Relaxed point defects in CuTeLi (P4/nmm)

Each is one defect in a periodic cell, named by the atoms that it adds and removes. Nearby atoms may have rearranged, and its site needn't be the most stable one. Unless it was free, the lattice is the bulk crystal's, which may come from another functional.

One Cu vacancy (Cu19Li20Te20), relaxed in r2SCAN+rVV10:
59
Lattice="4.1541 8.3082 -6.5216 8.3082 16.6164 0 4.1541 -12.4623 13.0432" pbc="T T T"
Te 5.161 9.34 -4.953
Te 9.379 17.672 -4.801
Li 11.443 19.759 -4.409
Li 5.165 9.366 -2.113
Li 5.074 5.217 -2.018
Li 9.466 13.476 -2.018
Li 9.5 17.655 -1.792
Te 7.253 7.302 -1.721
Te 7.286 11.392 -1.721
Te 3.109 3.147 -1.568
Te 11.43 15.546 -1.568
Cu 5.28 3.181 -0.012
Cu 7.142 5.247 -0.042
Cu 3.001 5.254 0.045
Cu 5.271 7.326 0.018
Cu 7.27 9.347 0
Cu 9.269 11.367 0.018
Cu 7.397 13.446 -0.042
Cu 11.538 13.439 0.045
Cu 9.26 15.513 -0.012
Te 5.224 1.045 1.568
Te 5.14 5.215 1.66
Te 9.315 9.33 1.721
Te 9.399 13.479 1.66
Li 3.115 2.962 1.792
Li 11.424 15.731 1.792
Li 11.401 11.379 1.979
Li 7.255 3.086 2.051
Li 7.25 7.242 2.113
Li 5.22 1.019 4.409
Li 5.148 -3.093 4.543
Li 9.317 5.207 4.471
Li 9.194 9.347 4.729
Te 11.427 11.482 4.805
Te 7.247 -1.091 4.861
Te 7.273 3.046 4.928
Te 11.446 7.322 4.861
Cu 7.208 -3.23 6.477
Cu 5.136 -0.96 6.504
Cu 9.282 -0.952 6.534
Cu 9.412 7.183 6.534
Cu 13.557 7.191 6.504
Cu 11.485 9.461 6.477
Cu 13.501 11.424 6.464
Cu 7.215 0.911 6.563
Cu 9.347 3.116 6.579
Cu 11.478 5.32 6.563
Te 5.123 -3.119 8.115
Te 13.57 9.35 8.115
Te 9.289 1.041 8.239
Te 9.404 5.19 8.239
Li 7.245 -1.157 8.54
Li 11.446 3.16 8.501
Li 11.448 7.389 8.54
Li 7.284 -5.163 8.572
Li 5.222 -7.284 10.993
Li 9.392 1.016 11.064
Te 11.421 3.058 11.326
Te 7.266 -5.123 11.45
